Relaxed structures from a DFT study of a Si dangling bond (backed by three Si) near the interface of HfO2 on Si(001)

They can include metastable forms and reference structures, such as a clean host or a free molecule. Learned potentials proposed many of the starting structures, and made any amorphous part.

A reaction's end (H5Hf39O90Si104, charge +1), relaxed in r2SCAN:
238
Lattice="10.8885 0 0 0 10.8885 0 -0.3885 -0.5417 31.6355" pbc="T T T"
O 1.316 9.365 0.147
O 1.185 4.155 0.26
Si 7.626 8.378 0.387
Si 0.149 10.499 0.399
Si 5.338 10.695 0.421
Si 2.402 3.086 0.539
Si 10.868 5.201 0.648
Si 7.43 3.19 0.723
Si 5.815 4.985 0.72
Si 2.373 8.232 0.683
Si 1.224 1.332 1.672
Si 9.309 9.495 1.682
Si 6.513 1.346 1.818
Si 9.29 4.042 1.91
Si 3.958 4.13 1.924
Si 6.677 6.804 1.897
Si 3.905 9.51 1.88
Si 1.124 6.763 1.967
Si 7.994 0 3.094
Si 10.712 2.623 3.134
Si 2.534 0.036 3.17
Si 5.266 8.141 3.225
Si 10.609 8.173 3.191
Si 5.202 2.674 3.266
Si 2.572 5.466 3.269
Si 8.038 5.485 3.286
Si 9.333 1.328 4.526
Si 1.171 4.041 4.52
Si 1.135 9.547 4.51
Si 6.646 9.543 4.515
Si 3.855 1.343 4.615
Si 6.609 4.082 4.56
Si 3.892 6.83 4.621
Si 9.361 6.829 4.644
Si 5.272 -0.011 5.903
Si 10.677 -0.009 5.911
Si 2.506 2.724 5.94
Si 7.986 2.715 5.894
Si 5.252 5.44 5.941
Si 10.739 5.428 5.916
Si 2.497 8.199 5.912
Si 7.966 8.198 5.932
Si 1.139 1.365 7.274
Si 6.616 1.363 7.275
Si 3.878 4.087 7.301
Si 9.345 4.086 7.252
Si 1.178 6.807 7.295
Si 6.609 6.83 7.276
Si 3.887 9.541 7.257
Si 9.326 9.537 7.303
Si 2.528 0.017 8.604
Si 5.253 2.724 8.645
Si 10.689 2.739 8.63
Si 7.993 5.469 8.596
Si 5.228 8.178 8.625
Si 10.685 8.165 8.649
Si 7.964 0.011 8.66
Si 2.533 5.457 8.672
Si 3.857 1.367 9.995
Si 9.333 1.395 9.993
Si 1.15 4.087 10.02
Si 6.633 4.131 9.954
Si 3.9 6.831 10.018
Si 9.328 6.796 10.014
Si 1.185 9.544 9.968
Si 6.573 9.531 10.005
Si 10.729 0.037 11.312
Si 7.996 2.806 11.322
Si 5.28 5.462 11.345
Si 7.918 8.135 11.349
Si 5.198 0.007 11.362
Si 2.513 2.727 11.38
Si 10.695 5.452 11.397
Si 2.52 8.193 11.355
Si 6.556 1.486 12.59
Si 9.334 9.54 12.568
Si 3.902 4.119 12.686
Si 1.198 6.819 12.73
Si 1.147 1.377 12.77
Si 9.337 4.108 12.789
Si 6.597 6.773 12.794
Si 3.843 9.531 12.765
Si 7.981 0.12 13.767
Si 10.636 8.188 13.97
Si 5.254 2.798 14.064
Si 2.617 5.47 14.097
Si 5.175 8.125 14.117
Si 2.488 0.015 14.153
Si -0.158 2.776 14.17
Si 7.97 5.421 14.203
Si 6.66 9.654 15.069
Si 9.209 1.368 15.311
Si 3.882 1.455 15.439
Si 1.081 9.466 15.421
Si 1.276 4.153 15.522
Si 9.399 6.826 15.453
Si 6.568 4.07 15.595
Si 3.906 6.765 15.658
Si 8.017 8.418 16.444
Si 5.497 0.176 16.507
Si 10.287 -0.252 16.557
Si 0.292 5.909 16.736
Si 1.943 7.666 16.66
Si 7.639 2.337 16.788
Si 2.879 3.029 16.901
Si 5.143 5.233 17.127
H 4.325 9.273 17.126
O 9.112 9.54 17.197
O 6.549 1.155 17.308
O 6.803 7.83 17.32
O 4.018 4.057 17.591
O 4.696 9.999 17.664
O 10.589 0.414 18.031
H 8.307 2.853 18.008
H 2.134 8.116 18.06
O -0.004 5.421 18.248
O 2.355 2.319 18.277
O 5.793 5.74 18.552
Hf 6.034 7.901 19.183
Hf 9.254 10.185 19.32
O 7.81 8.855 19.438
Hf 1.012 1.373 19.457
O 3.942 7.87 19.545
O 1.665 10.262 19.548
O 10.595 2.806 19.788
Hf 3.654 9.965 19.774
O 8.092 0.84 19.876
O 4.336 1.012 19.891
O 8.588 6.095 19.86
O 5.991 2.959 20.042
Hf 10.135 4.822 19.984
Hf 3.951 3.13 20.216
O 10.175 8.7 20.307
O 5.578 9.699 20.438
O 2.505 4.524 20.494
Hf 6.872 4.893 20.49
O 8.533 3.72 20.677
O 10.499 0.342 20.788
Hf 6.257 0.883 20.757
O 6.58 7.055 20.862
O 2.115 1.932 21.069
O 4.842 5.02 21.06
Hf 3.345 6.574 21.146
Hf 8.468 7.819 21.227
Hf 9.233 1.956 21.403
Hf 0.864 9.542 21.489
O 0.379 5.247 21.551
O 1.552 7.612 21.582
O 2.977 10.02 21.647
O 7.656 9.817 21.89
O 7.327 1.884 22.196
O 4.083 2.827 22.246
Hf 1.681 3.777 22.298
O 4.437 7.677 22.288
O 9.174 6.282 22.438
O 6.934 4.862 22.528
O 5.254 0.369 22.593
O -0.198 2.792 22.561
Hf 3.218 0.828 22.772
O 10.195 8.687 22.836
Hf 5.752 9.066 22.788
O 3.065 5.42 22.933
Hf 0.198 6.723 23.023
Hf 5.037 4.493 23.24
O 1.097 -0.268 23.259
O 7.474 7.927 23.302
O 9.254 0.74 23.401
O 2.068 2.233 23.691
Hf 8.653 9.728 23.743
Hf 7.873 5.959 24.043
Hf 0.235 1.455 24.108
Hf 6.831 1.464 24.128
O 0.902 5.008 24.072
O 1.667 7.706 24.346
O 5.981 3.205 24.43
O 6.719 10.336 24.417
O 3.33 -0.282 24.501
O 5.76 5.97 24.509
O 5.023 8.569 24.742
O 9.974 6.629 24.855
Hf 2.655 5.977 24.971
O 3.694 4.223 25.09
O 8.59 4.382 25.232
Hf 1.679 9.545 25.294
O 5.172 1.289 25.607
O 0.29 2.839 25.552
O 8.887 9.584 25.722
O 0.757 0.377 25.801
O 8.04 1.495 25.774
Hf 10.561 4.782 25.793
O 7.694 6.988 25.871
Hf 4.8 10.24 25.92
Hf 5.724 7.228 26.11
Hf 4.438 2.974 26.4
O 3.707 6.829 26.487
O 1.458 5.655 26.565
Hf 9.447 7.742 26.597
O 0.38 8.687 26.734
O 3.074 9.469 26.799
Hf 7.851 3.265 26.887
O 5.99 4.164 26.903
O 6.251 9.163 27.053
Hf 8.05 -0.167 27.338
O 2.563 2.67 27.34
Hf 0.528 1.808 27.377
O 9.829 3.369 27.377
O 9.94 5.97 27.529
O 9.856 0.482 27.867
O 4.529 0.288 27.952
O 7.132 1.665 28.029
Hf 2.407 6.674 28.146
O 6.159 6.707 28.119
O 8.94 8.884 28.229
O 1.467 0.208 28.56
O 3.734 5.264 28.657
Hf -0.043 9.71 28.719
O 4.78 2.924 28.775
O 7.868 4.294 28.759
Hf 3.145 9.923 28.843
Hf 5.902 4.866 28.896
Hf 10.163 4.616 29.042
O 1.654 8.458 29.017
O 0.591 2.963 29.098
O 6.955 -0.483 29.199
Hf 2.567 3.606 29.155
O 1.266 5.361 29.194
O 4.351 8.363 29.205
Hf 6.345 8.448 29.195
Hf 5.67 1.139 29.291
O 7.48 7.343 30.497
O 10.208 10.272 30.516
O 4.405 -0.085 30.616
O 2.806 2.432 30.756
O 5.361 4.875 30.797
H 7.245 2.314 30.873
O 9.79 5.147 30.908
H 2.645 7.009 31.168
O 6.059 8.999 31.566

A reaction's end (H5Hf39O90Si104, charge +1), relaxed in r2SCAN:
238
Lattice="10.8885 0 0 0 10.8885 0 -0.3885 -0.5417 31.6355" pbc="T T T"
O 1.333 9.345 0.159
O 1.199 4.144 0.271
Si 7.641 8.375 0.377
Si 0.164 10.476 0.402
Si 5.361 10.704 0.424
Si 2.414 3.069 0.535
Si 7.451 3.173 0.727
Si 5.832 4.967 0.72
Si 10.876 5.184 0.65
Si 2.395 8.213 0.681
Si 1.243 1.309 1.673
Si 9.329 9.47 1.689
Si 6.541 1.331 1.834
Si 9.309 4.017 1.918
Si 3.98 4.1 1.925
Si 6.701 6.788 1.89
Si 3.932 9.492 1.874
Si 1.146 6.741 1.966
Si 8.018 -0.025 3.103
Si 10.733 2.596 3.138
Si 2.557 0.009 3.169
Si 5.288 8.117 3.221
Si 10.633 8.145 3.196
Si 5.224 2.651 3.276
Si 2.592 5.438 3.269
Si 8.058 5.463 3.288
Si 9.361 1.296 4.534
Si 1.196 4.008 4.524
Si 1.163 9.516 4.513
Si 6.671 9.509 4.52
Si 3.881 1.308 4.62
Si 6.635 4.056 4.566
Si 3.919 6.8 4.619
Si 9.389 6.796 4.648
Si 5.298 -0.049 5.912
Si 10.705 -0.045 5.916
Si 2.531 2.687 5.945
Si 8.012 2.681 5.899
Si 5.276 5.409 5.944
Si 10.764 5.391 5.922
Si 2.526 8.165 5.917
Si 7.993 8.161 5.936
Si 1.167 1.324 7.281
Si 6.649 1.322 7.28
Si 3.907 4.047 7.303
Si 9.373 4.044 7.263
Si 1.211 6.764 7.297
Si 6.638 6.789 7.281
Si 3.918 9.501 7.273
Si 9.358 9.495 7.305
Si 2.556 -0.021 8.618
Si 5.282 2.68 8.647
Si 10.717 2.692 8.641
Si 8.015 5.422 8.607
Si 5.262 8.13 8.637
Si 10.719 8.119 8.649
Si 7.998 -0.035 8.666
Si 2.564 5.41 8.678
Si 3.897 1.326 10.008
Si 9.37 1.339 10.007
Si 1.186 4.035 10.026
Si 6.662 4.07 9.969
Si 9.363 6.747 10.01
Si 3.941 6.769 10.027
Si 1.219 9.49 9.974
Si 6.612 9.483 10.014
Si -0.119 -0.022 11.326
Si 8.02 2.736 11.336
Si 5.238 -0.04 11.371
Si 2.55 2.684 11.403
Si 5.311 5.396 11.371
Si 10.719 5.392 11.393
Si 2.57 8.143 11.353
Si 7.963 8.081 11.351
Si 6.575 1.433 12.625
Si 9.353 9.503 12.585
Si 3.943 4.054 12.74
Si 1.222 6.778 12.703
Si 1.205 1.304 12.779
Si 9.366 4.04 12.785
Si 6.646 6.714 12.788
Si 3.89 9.477 12.772
Si 7.983 0.047 13.809
Si 10.676 8.133 13.956
Si -0.129 2.688 14.145
Si 5.272 2.697 14.139
Si 2.597 5.437 14.12
Si 5.256 8.094 14.107
Si 2.57 -0.035 14.181
Si 7.997 5.347 14.198
Si 6.707 9.579 15.157
Si 9.262 1.285 15.303
Si 9.461 6.74 15.409
Si 1.146 9.419 15.423
Si 1.312 4.016 15.505
Si 3.988 1.283 15.563
Si 6.626 3.987 15.614
Si 4.052 6.698 15.628
Si 1.972 7.431 16.319
Si 8.112 8.312 16.453
Si 10.325 10.562 16.582
Si 0.289 5.744 16.692
Si 5.57 -0.035 16.754
Si 7.715 2.26 16.8
Si 2.922 2.919 16.888
Si 5.179 5.14 17.124
O 9.188 9.445 17.208
O 6.659 1.083 17.33
O 6.955 7.627 17.323
O 4.026 3.995 17.549
O 10.58 0.401 18.028
H 8.408 2.813 17.988
O 4.997 9.882 17.955
O 0.01 5.44 18.243
O 2.329 2.29 18.264
O 5.728 5.731 18.539
H 1.103 7.528 18.595
H 1.311 8.252 18.584
Hf 5.953 7.995 19.04
Hf 9.21 10.23 19.329
O 7.7 8.978 19.39
Hf 0.989 1.397 19.477
O 3.862 7.891 19.523
O 1.667 10.28 19.523
Hf 3.674 10.012 19.715
O 10.565 2.839 19.767
O 8.573 6.139 19.841
O 8.081 0.907 19.887
O 4.338 1.066 19.922
O 5.979 3.015 20.039
Hf 10.107 4.853 19.993
Hf 3.946 3.17 20.243
O 10.093 8.746 20.326
O 2.478 4.558 20.484
Hf 6.83 4.946 20.465
O 5.483 9.711 20.616
O 8.51 3.776 20.69
O 6.504 7.116 20.735
O 10.485 0.377 20.788
Hf 6.246 0.886 20.785
O 2.087 1.971 21.069
O 4.811 5.059 21.062
Hf 3.327 6.621 21.135
Hf 8.364 7.849 21.177
Hf 9.204 2.002 21.405
O 0.345 5.286 21.549
Hf 0.851 9.585 21.498
O 1.516 7.652 21.577
O 2.94 10.078 21.632
O 7.626 9.906 21.873
O 7.302 1.936 22.196
O 4.045 2.882 22.258
Hf 1.662 3.822 22.3
O 4.413 7.685 22.307
O 9.138 6.364 22.414
O 6.901 4.947 22.506
O 5.231 0.461 22.641
O -0.221 2.834 22.557
Hf 3.186 0.865 22.767
Hf 5.693 9.123 22.768
O 3.032 5.452 22.933
O 10.2 8.756 22.873
Hf 0.161 6.778 23.011
Hf 5.014 4.545 23.24
O 7.415 7.975 23.236
O 1.085 -0.218 23.26
O 9.232 0.778 23.392
O 2.037 2.275 23.69
Hf 8.621 9.768 23.723
Hf 7.842 6.019 24.028
Hf 0.208 1.495 24.103
Hf 6.78 1.5 24.115
O 0.865 5.053 24.065
O 1.639 7.746 24.346
O 5.975 3.258 24.416
O 6.682 10.365 24.425
O 3.301 -0.243 24.505
O 5.734 6.011 24.515
O 9.936 6.668 24.842
O 4.969 8.604 24.754
Hf 2.618 6.011 24.961
O 3.668 4.261 25.093
O 8.55 4.432 25.22
Hf 1.656 9.585 25.287
O 5.133 1.341 25.603
O 0.257 2.877 25.55
O 8.871 9.632 25.708
O 0.726 0.412 25.8
O 8.003 1.529 25.765
Hf 10.521 4.818 25.78
O 7.657 7.064 25.839
Hf 4.779 10.282 25.914
Hf 5.681 7.27 26.106
Hf 4.394 3.012 26.41
O 3.667 6.85 26.493
O 1.415 5.682 26.555
Hf 9.414 7.785 26.582
O 0.354 8.719 26.74
O 3.053 9.5 26.799
Hf 7.809 3.302 26.863
O 5.95 4.204 26.899
O 6.231 9.208 27.052
Hf 8.019 -0.124 27.321
O 2.52 2.709 27.345
Hf 0.49 1.84 27.373
O 9.786 3.398 27.366
O 9.895 6.006 27.517
O 9.826 0.512 27.873
O 4.499 0.33 27.951
O 7.1 1.708 28.019
Hf 2.351 6.689 28.134
O 6.131 6.743 28.113
O 8.902 8.914 28.22
O 1.44 0.235 28.558
O 3.689 5.301 28.68
Hf -0.064 9.736 28.702
O 4.745 2.962 28.764
O 7.834 4.332 28.751
Hf 3.128 9.945 28.832
Hf 5.867 4.901 28.888
Hf 10.105 4.642 29.03
O 1.644 8.48 29.013
O 0.545 2.991 29.099
O 6.939 -0.436 29.195
Hf 2.521 3.634 29.16
O 1.213 5.385 29.188
O 4.375 8.436 29.235
Hf 6.362 8.487 29.185
Hf 5.643 1.176 29.285
O 7.489 7.353 30.485
O 10.212 10.25 30.525
O 4.424 -0.04 30.645
O 2.793 2.432 30.739
O 5.36 4.866 30.802
H 7.271 2.293 30.882
O 9.778 5.126 30.922
H 2.659 6.993 31.161
O 6.089 9.013 31.573

A reaction's end (H5Hf39O90Si104, charge +1), relaxed in HSE06:
238
Lattice="10.8885 0 0 0 10.8885 0 -0.3885 -0.5417 31.6355" pbc="T T T"
O 1.322 9.349 0.178
O 1.19 4.142 0.289
Si 7.63 8.378 0.39
Si 0.159 10.482 0.416
Si 5.354 10.702 0.432
Si 2.399 3.067 0.563
Si 5.828 4.964 0.741
Si 10.869 5.182 0.665
Si 2.381 8.22 0.707
Si 7.44 3.175 0.761
Si 1.231 1.311 1.694
Si 9.319 9.475 1.696
Si 6.528 1.326 1.849
Si 9.303 4.021 1.935
Si 3.971 4.101 1.939
Si 6.691 6.792 1.902
Si 3.922 9.499 1.888
Si 1.134 6.741 1.98
Si 8.009 -0.025 3.112
Si 2.549 0.014 3.183
Si 10.723 2.599 3.154
Si 5.279 8.121 3.232
Si 10.619 8.148 3.202
Si 5.213 2.65 3.285
Si 2.584 5.439 3.279
Si 8.049 5.469 3.296
Si 9.35 1.297 4.541
Si 1.19 4.011 4.531
Si 1.152 9.517 4.516
Si 6.664 9.51 4.527
Si 3.872 1.311 4.632
Si 6.626 4.057 4.567
Si 3.91 6.801 4.624
Si 9.379 6.8 4.656
Si 5.29 -0.048 5.915
Si 10.697 -0.043 5.918
Si 8.001 2.684 5.899
Si 5.268 5.409 5.944
Si 10.757 5.394 5.923
Si 2.514 8.165 5.914
Si 7.985 8.164 5.941
Si 2.523 2.691 5.951
Si 1.16 1.325 7.28
Si 6.639 1.325 7.279
Si 3.901 4.05 7.305
Si 9.366 4.045 7.256
Si 1.202 6.769 7.297
Si 6.631 6.788 7.279
Si 3.907 9.496 7.263
Si 9.351 9.499 7.307
Si 2.549 -0.028 8.605
Si 5.275 2.681 8.644
Si 10.709 2.696 8.632
Si 8.012 5.421 8.598
Si 5.252 8.129 8.627
Si 10.71 8.123 8.649
Si 7.989 -0.03 8.661
Si 2.556 5.416 8.672
Si 3.885 1.317 9.989
Si 9.362 1.347 9.996
Si 1.177 4.04 10.015
Si 6.659 4.076 9.958
Si 9.352 6.749 10.004
Si 3.936 6.771 10.02
Si 1.213 9.495 9.97
Si 6.598 9.486 9.998
Si -0.131 -0.013 11.313
Si 8.019 2.746 11.325
Si 2.566 8.147 11.343
Si 7.94 8.081 11.333
Si 5.229 -0.039 11.355
Si 2.54 2.672 11.369
Si 5.303 5.39 11.355
Si 10.719 5.405 11.382
Si 6.582 1.424 12.601
Si 9.347 9.489 12.552
Si 3.934 4.025 12.698
Si 1.244 6.765 12.696
Si 1.192 1.32 12.764
Si 9.365 4.055 12.771
Si 6.624 6.72 12.778
Si 3.887 9.482 12.761
Si 7.988 0.038 13.779
Si 10.687 8.144 13.914
Si -0.127 2.718 14.14
Si 5.273 2.693 14.104
Si 2.638 5.401 14.066
Si 5.225 8.08 14.108
Si 2.552 -0.027 14.154
Si 7.993 5.364 14.177
Si 6.693 9.58 15.126
Si 9.237 1.316 15.271
Si 9.476 6.759 15.368
Si 1.115 9.431 15.371
Si 3.97 1.299 15.531
Si 1.315 4.071 15.491
Si 6.594 4.017 15.581
Si 3.933 6.708 15.593
Si 8.157 8.354 16.396
Si 10.342 -0.275 16.528
Si 1.951 7.586 16.542
Si 5.553 -0.029 16.711
Si 0.321 5.835 16.679
Si 7.673 2.277 16.753
Si 2.927 2.956 16.864
Si 5.145 5.201 17.078
O 9.209 9.493 17.181
O 6.633 1.088 17.298
O 7.057 7.671 17.34
O 4.03 4.024 17.539
H 8.371 2.81 17.947
O 4.988 9.876 17.936
O 10.614 0.436 17.995
H 2.037 8.053 17.961
O -0.011 5.439 18.211
O 2.362 2.302 18.25
O 5.711 5.796 18.499
H 3.28 7.63 18.693
Hf 6.046 8.036 19
Hf 9.271 10.247 19.283
Hf 1.005 1.425 19.44
O 7.743 9.012 19.416
O 3.822 7.844 19.475
O 1.695 10.312 19.515
Hf 3.705 10.154 19.692
O 10.599 2.867 19.789
O 8.119 0.9 19.885
O 4.389 1.108 19.92
O 8.604 6.173 19.871
Hf 10.138 4.884 19.965
O 6 3.039 20.07
Hf 3.976 3.2 20.26
O 10.123 8.769 20.308
O 2.492 4.573 20.511
Hf 6.844 4.97 20.464
O 5.46 9.684 20.57
O 8.532 3.799 20.653
O 6.529 7.138 20.703
O 10.512 0.397 20.759
Hf 6.304 0.872 20.802
O 2.116 1.984 21.053
O 4.825 5.069 21.079
Hf 3.288 6.55 21.248
Hf 8.394 7.858 21.171
Hf 9.229 2.029 21.372
Hf 0.87 9.603 21.473
O 0.361 5.298 21.557
O 1.524 7.664 21.594
O 2.964 10.106 21.606
O 7.559 9.954 21.899
O 7.336 1.938 22.189
O 4.052 2.891 22.274
Hf 1.646 3.799 22.305
O 4.422 7.698 22.257
O 9.149 6.381 22.432
O 6.917 4.97 22.5
O 5.242 0.461 22.627
O -0.215 2.827 22.563
Hf 3.191 0.872 22.773
O 10.187 8.765 22.848
Hf 5.69 9.135 22.776
O 3.043 5.438 22.968
Hf 0.163 6.786 23.029
O 1.101 -0.218 23.243
O 7.421 7.99 23.219
Hf 5.052 4.527 23.265
O 9.238 0.768 23.399
O 2.032 2.271 23.688
Hf 8.611 9.765 23.724
Hf 7.854 6.029 24.036
Hf 0.207 1.479 24.107
Hf 6.802 1.498 24.112
O 0.871 5.051 24.077
O 6.054 3.268 24.398
O 1.652 7.727 24.362
O 6.668 10.368 24.445
O 3.316 -0.251 24.494
O 5.749 6.015 24.519
O 4.974 8.598 24.749
O 9.944 6.666 24.852
Hf 2.618 5.985 25
O 3.704 4.249 25.118
O 8.558 4.444 25.234
Hf 1.672 9.577 25.294
O 5.125 1.364 25.587
O 0.251 2.864 25.552
O 8.87 9.628 25.703
O 0.745 0.409 25.793
O 8.003 1.521 25.771
Hf 10.523 4.811 25.792
O 7.662 7.081 25.834
Hf 4.799 10.292 25.902
Hf 5.688 7.273 26.118
Hf 4.378 2.992 26.464
O 3.669 6.846 26.507
O 1.423 5.667 26.581
Hf 9.427 7.786 26.585
O 0.357 8.727 26.731
O 3.07 9.511 26.789
Hf 7.811 3.296 26.868
O 5.95 4.176 26.919
O 6.221 9.195 27.053
Hf 8.034 -0.131 27.329
Hf 0.494 1.837 27.378
O 2.513 2.708 27.374
O 9.793 3.404 27.366
O 9.902 6.007 27.521
O 4.516 0.331 27.945
O 9.839 0.509 27.873
O 7.119 1.695 28.031
O 6.132 6.732 28.121
Hf 2.369 6.679 28.163
O 8.923 8.922 28.215
O 1.449 0.23 28.553
O 7.841 4.325 28.747
O 3.695 5.278 28.696
Hf -0.054 9.738 28.715
O 4.749 2.942 28.779
Hf 3.138 9.947 28.821
Hf 5.87 4.886 28.905
Hf 10.103 4.642 29.039
O 1.651 8.482 29.001
O 0.537 2.992 29.099
O 6.942 -0.455 29.187
Hf 2.505 3.629 29.196
O 1.221 5.38 29.206
O 4.356 8.418 29.22
Hf 6.343 8.476 29.2
Hf 5.662 1.161 29.295
O 7.474 7.359 30.497
O 10.227 10.256 30.532
O 4.434 -0.053 30.636
O 2.772 2.426 30.764
O 5.376 4.842 30.815
H 7.252 2.298 30.912
O 9.782 5.116 30.928
H 2.645 7.005 31.185
O 6.074 9.009 31.575

A reaction's end (H5Hf39O90Si104, charge +1), relaxed in HSE06:
238
Lattice="10.8885 0 0 0 10.8885 0 -0.3885 -0.5417 31.6355" pbc="T T T"
O 1.307 9.343 0.181
O 1.175 4.136 0.292
Si 7.614 8.372 0.393
Si 0.144 10.477 0.42
Si 5.338 10.696 0.435
Si 2.385 3.062 0.566
Si 5.813 4.959 0.744
Si 10.854 5.176 0.668
Si 2.366 8.215 0.71
Si 7.424 3.169 0.764
Si 1.216 1.305 1.698
Si 9.304 9.469 1.698
Si 6.513 1.32 1.852
Si 9.288 4.015 1.938
Si 3.956 4.094 1.942
Si 6.676 6.786 1.905
Si 3.907 9.493 1.891
Si 1.12 6.735 1.984
Si 7.994 -0.032 3.115
Si 2.534 0.008 3.187
Si 10.708 2.592 3.156
Si 5.264 8.115 3.235
Si 10.604 8.142 3.205
Si 5.198 2.643 3.288
Si 2.57 5.433 3.282
Si 8.035 5.462 3.299
Si 9.336 1.29 4.544
Si 1.175 4.004 4.534
Si 1.138 9.51 4.519
Si 6.65 9.503 4.53
Si 3.858 1.304 4.635
Si 6.612 4.05 4.57
Si 3.896 6.795 4.628
Si 9.365 6.793 4.658
Si 5.276 -0.055 5.918
Si 10.683 -0.05 5.921
Si 7.987 2.677 5.902
Si 5.254 5.402 5.947
Si 10.743 5.388 5.926
Si 2.5 8.158 5.917
Si 7.97 8.157 5.944
Si 2.509 2.684 5.954
Si 1.146 1.318 7.283
Si 6.626 1.318 7.282
Si 3.887 4.043 7.307
Si 9.352 4.038 7.259
Si 1.188 6.761 7.3
Si 6.618 6.781 7.282
Si 3.894 9.488 7.266
Si 9.337 9.491 7.31
Si 2.535 -0.035 8.607
Si 5.261 2.674 8.647
Si 10.695 2.69 8.635
Si 7.998 5.414 8.601
Si 5.239 8.122 8.63
Si 7.975 -0.037 8.664
Si 2.542 5.409 8.675
Si 10.696 8.116 8.651
Si 3.871 1.31 9.992
Si 9.348 1.34 9.999
Si 1.163 4.034 10.018
Si 6.644 4.069 9.961
Si 9.339 6.742 10.006
Si 3.921 6.764 10.022
Si 1.199 9.488 9.973
Si 6.585 9.479 10.001
Si 10.744 -0.02 11.316
Si 8.005 2.739 11.328
Si 2.553 8.14 11.346
Si 7.926 8.075 11.335
Si 5.215 -0.046 11.358
Si 2.526 2.665 11.372
Si 5.289 5.383 11.358
Si 10.706 5.398 11.385
Si 6.568 1.418 12.604
Si 9.334 9.483 12.555
Si 3.92 4.018 12.701
Si 1.23 6.759 12.699
Si 1.177 1.313 12.767
Si 9.351 4.049 12.774
Si 6.61 6.714 12.781
Si 3.873 9.476 12.764
Si 7.973 0.032 13.782
Si 10.673 8.138 13.918
Si -0.141 2.712 14.142
Si 5.259 2.687 14.106
Si 2.624 5.395 14.068
Si 5.211 8.074 14.111
Si 2.538 -0.033 14.157
Si 7.979 5.358 14.18
Si 6.678 9.574 15.13
Si 9.223 1.31 15.273
Si 9.461 6.753 15.371
Si 1.1 9.425 15.375
Si 3.955 1.294 15.534
Si 1.3 4.066 15.493
Si 6.58 4.012 15.583
Si 3.918 6.702 15.595
Si 8.143 8.349 16.4
Si 10.327 -0.28 16.532
Si 1.937 7.58 16.545
Si 5.537 -0.034 16.714
Si 0.306 5.83 16.681
Si 7.658 2.272 16.755
Si 2.912 2.951 16.866
Si 5.13 5.197 17.08
O 9.194 9.488 17.185
O 6.618 1.083 17.3
O 7.042 7.666 17.343
O 4.015 4.019 17.541
H 8.355 2.807 17.949
O 4.972 9.871 17.939
O 10.598 0.431 17.998
H 2.023 8.046 17.964
O -0.026 5.435 18.213
O 2.345 2.298 18.253
O 5.695 5.791 18.501
H 3.262 7.628 18.697
Hf 6.03 8.033 19.003
Hf 9.255 10.244 19.287
Hf 0.99 1.421 19.443
O 7.728 9.008 19.419
O 3.806 7.842 19.479
O 1.68 10.309 19.519
Hf 3.69 10.151 19.696
O 10.583 2.863 19.793
O 8.102 0.896 19.888
O 4.372 1.106 19.922
O 8.588 6.17 19.874
Hf 10.123 4.881 19.968
O 5.984 3.034 20.075
Hf 3.959 3.197 20.263
O 10.107 8.766 20.312
O 2.477 4.57 20.515
Hf 6.829 4.967 20.468
O 5.446 9.682 20.573
O 8.516 3.796 20.656
O 6.513 7.135 20.706
O 10.496 0.394 20.762
Hf 6.287 0.873 20.804
O 2.1 1.982 21.056
O 4.81 5.065 21.082
Hf 8.378 7.855 21.175
Hf 3.272 6.547 21.252
Hf 9.214 2.026 21.375
Hf 0.855 9.599 21.476
O 0.345 5.295 21.56
O 1.508 7.661 21.598
O 2.949 10.104 21.61
O 7.547 9.947 21.902
O 7.321 1.935 22.193
O 4.036 2.888 22.277
Hf 1.63 3.796 22.308
O 4.407 7.696 22.26
O 9.134 6.378 22.436
O 6.902 4.967 22.503
O 5.227 0.459 22.63
O -0.231 2.824 22.567
Hf 3.176 0.869 22.777
Hf 5.676 9.133 22.779
O 10.173 8.762 22.853
O 3.027 5.436 22.971
Hf 0.147 6.782 23.032
O 1.086 -0.221 23.247
O 7.406 7.986 23.224
Hf 5.037 4.524 23.268
O 9.222 0.764 23.404
O 2.017 2.268 23.691
Hf 8.597 9.761 23.728
Hf 7.839 6.025 24.039
Hf 0.192 1.476 24.111
Hf 6.788 1.494 24.116
O 0.855 5.047 24.081
O 6.038 3.264 24.401
O 1.637 7.724 24.366
O 6.653 10.364 24.447
O 3.301 -0.254 24.498
O 5.734 6.011 24.522
O 4.959 8.595 24.753
O 9.928 6.663 24.856
Hf 2.603 5.982 25.004
O 3.689 4.246 25.121
O 8.543 4.44 25.238
Hf 1.657 9.573 25.298
O 5.111 1.36 25.592
O 0.236 2.86 25.556
O 8.854 9.624 25.707
O 0.729 0.405 25.797
O 7.988 1.517 25.776
Hf 10.508 4.807 25.796
O 7.647 7.077 25.838
Hf 4.783 10.288 25.906
Hf 5.673 7.27 26.12
Hf 4.363 2.989 26.467
O 3.655 6.843 26.51
O 1.409 5.664 26.585
Hf 9.412 7.783 26.589
O 0.341 8.723 26.734
O 3.054 9.507 26.792
Hf 7.797 3.292 26.873
O 5.935 4.172 26.923
O 6.206 9.191 27.057
Hf 8.019 -0.136 27.334
Hf 0.479 1.833 27.381
O 2.499 2.704 27.377
O 9.778 3.401 27.371
O 9.888 6.003 27.525
O 4.501 0.327 27.949
O 9.824 0.505 27.877
O 7.104 1.691 28.036
O 6.117 6.728 28.124
Hf 2.356 6.676 28.166
O 8.908 8.918 28.219
O 1.434 0.226 28.556
O 3.681 5.274 28.698
Hf -0.069 9.734 28.719
O 4.734 2.938 28.783
O 7.826 4.321 28.751
Hf 3.123 9.944 28.825
Hf 5.856 4.882 28.908
Hf 10.089 4.638 29.043
O 1.635 8.478 29.005
O 0.523 2.988 29.102
O 6.926 -0.46 29.191
Hf 2.491 3.624 29.199
O 1.207 5.377 29.21
O 4.338 8.411 29.222
Hf 6.326 8.471 29.203
Hf 5.647 1.157 29.299
O 7.457 7.353 30.499
O 10.212 10.252 30.536
O 4.418 -0.059 30.639
O 2.758 2.421 30.767
O 5.359 4.837 30.818
H 7.236 2.292 30.914
O 9.768 5.112 30.932
H 2.63 7.001 31.187
O 6.058 9.002 31.578
